Relaxed surfaces of BaSiCuAgTe4 (I-4)

Miller indices refer to the conventional cell with roughly a = 7.4 Å, c = 9.1 Å. A slab's termination, or an adsorbate's site, needn't be the most stable one. Unless it was free, the lattice is the bulk crystal's, which may come from another functional.

A (001) slab (3 Ag, 3 Ba, 3 Cu, 3 Si and 12 Te atoms), relaxed in r2SCAN with the first 10 atoms held:
24
Lattice="7.3742 0 0 0 7.3742 0 0 0 29.5232" pbc="T T F"
Cu 3.687 0 12.474
Ag 0 3.687 12.474
Te 2.346 2.137 13.299
Te 5.028 5.237 13.299
Ba 0 0 14.762
Si 3.687 3.687 14.762
Te 5.237 2.346 16.224
Te 2.137 5.028 16.224
Ag 3.687 0 17.049
Cu 0 3.687 17.049
Te 1.254 1.657 8.713
Te 6.12 5.718 8.713
Cu 0 3.687 9.298
Si 0 0 10.13
Ba 3.687 3.687 10.332
Te 5.822 1.314 11.646
Te 1.552 6.06 11.646
Te 1.343 1.509 17.887
Te 6.031 5.865 17.887
Ba 3.687 3.687 19.212
Si 0 0 19.463
Ag 0 3.687 19.915
Te 5.957 1.523 20.839
Te 1.417 5.851 20.839

A (100) slab (3 Ag, 3 Ba, 3 Cu, 3 Si and 12 Te atoms), relaxed in r2SCAN with the first 8 atoms held:
24
Lattice="7.3742 0 0 0 9.1488 0 0 0 26.2737" pbc="T T F"
Te 5.028 1.462 11.587
Te 2.137 7.686 11.796
Si 3.687 0 13.137
Ag 0 2.287 13.137
Ba 3.687 4.574 13.137
Cu 0 6.862 13.137
Te 5.237 7.686 14.478
Te 2.346 1.462 14.687
Te 1.402 6.146 7.824
Te 5.753 3.143 7.983
Si 7.37 4.622 9.221
Ba 7.369 9.131 9.436
Ag 3.456 5.787 9.655
Cu 3.969 3.057 9.787
Te 1.567 3.12 10.604
Te 6.012 6.04 10.859
Te 1.363 6.04 15.415
Te 5.808 3.12 15.669
Cu 3.406 3.057 16.487
Ag 3.918 5.787 16.618
Ba 0.005 9.131 16.838
Si 0.005 4.622 17.052
Te 1.622 3.143 18.291
Te 5.972 6.146 18.45

A (001) slab (3 Ag, 3 Ba, 3 Cu, 3 Si and 12 Te atoms), relaxed in r2SCAN with the first 8 atoms held:
24
Lattice="7.3742 0 0 0 7.3742 0 0 0 28.6983" pbc="T T F"
Cu 3.687 0 12.474
Ag 0 3.687 12.474
Te 2.346 2.137 13.299
Te 5.028 5.237 13.299
Ba 0 0 14.762
Si 3.687 3.687 14.762
Te 5.237 2.346 16.224
Te 2.137 5.028 16.224
Te 1.335 1.695 8.655
Te 6.04 5.679 8.655
Cu 0 3.687 9.624
Ag 3.687 0 9.817
Si 0 0 9.997
Ba 3.687 3.687 10.424
Te 5.821 1.331 11.518
Te 1.554 6.044 11.518
Cu 0 3.687 17.017
Te 1.335 1.536 17.713
Te 6.039 5.838 17.713
Ba 3.687 3.687 19.132
Si 0 0 19.23
Ag 3.687 0 20.515
Te 5.901 1.409 20.71
Te 1.473 5.965 20.71

A (211) slab (4 Ag, 4 Ba, 4 Cu, 4 Si and 16 Te atoms), relaxed in r2SCAN with the first 13 atoms held:
32
Lattice="6.9365 0 0 2.1136 11.5591 0 0 0 27.678" pbc="T T F"
Cu 3.468 5.881 12.022
Te 8.012 7.029 12.072
Te 4.773 3.626 12.531
Te 6.606 11.077 12.482
Ba 3.017 10.126 12.798
Ag 7.388 2.812 13.573
Te 4.435 7.212 14.105
Si 6.936 7.057 14.349
Cu 6.485 11.302 15.124
Te 1.978 0.891 15.175
Te 7.509 4.939 15.584
Te 7.79 9.047 15.633
Ba 3.92 3.988 15.9
Te 7.104 7.945 7.894
Si 2.405 7.912 8.786
Te 4.802 1.522 8.872
Te 3.362 5.733 9.344
Te 3.646 9.97 9.258
Ag 6.793 10.286 9.359
Cu 6.927 0.359 9.616
Ba 6.771 4.783 9.78
Te 1.404 1.94 11.089
Si 3.919 1.635 11.24
Ag 4.122 7.8 16.915
Te 5.401 0.945 17.393
Si 1.016 0.803 17.531
Cu 6.914 4.513 18.089
Te 3.646 10.102 18.62
Ba 7.004 9.143 18.835
Ag 4.587 3.239 18.895
Te 5.079 6.046 18.921
Te 1.717 2.794 18.951

A (110) slab (6 Ag, 6 Ba, 6 Cu, 6 Si and 24 Te atoms), relaxed in r2SCAN:
48
Lattice="9.1488 0 0 0 10.4287 0 0 0 31.4431" pbc="T T F"
Te 1.204 10.259 8.142
Te 5.903 5.389 8.179
Ag 2.154 2.141 8.895
Cu 6.786 3.278 8.905
Te 3.025 7.266 10.287
Si 4.678 5.382 10.372
Si 0.105 10.385 10.379
Ba 0.011 5.293 10.531
Ba 4.619 10.347 10.51
Te 7.713 8.423 10.623
Te 7.751 2 10.701
Te 3.371 3.27 10.914
Te 1.58 0.163 12.45
Te 6.093 5.512 12.476
Ag 2.486 7.714 13
Cu 6.937 8.006 13.052
Cu 2.188 2.567 13.259
Ag 6.749 2.818 13.283
Te 1.41 5.027 13.689
Te 6.001 10.381 13.695
Te 7.662 7.27 15.502
Ba 0.033 0 15.722
Si 4.527 0 15.722
Te 3.066 2.052 15.692
Ba 4.585 5.214 15.722
Si 9.101 5.214 15.722
Te 3.066 8.377 15.751
Te 7.662 3.158 15.941
Te 6.001 0.047 17.748
Te 1.41 5.401 17.754
Ag 6.749 7.611 18.16
Cu 2.188 7.862 18.184
Cu 6.937 2.423 18.391
Ag 2.486 2.715 18.443
Te 6.093 4.916 18.967
Te 1.58 10.266 18.993
Te 3.371 7.159 20.529
Te 7.751 8.428 20.742
Te 7.713 2.006 20.82
Ba 4.619 0.081 20.933
Ba 0.011 5.136 20.912
Si 0.105 0.043 21.064
Si 4.678 5.047 21.071
Te 3.025 3.163 21.156
Cu 6.786 7.151 22.538
Ag 2.154 8.288 22.549
Te 1.204 0.169 23.301
Te 5.903 5.04 23.264
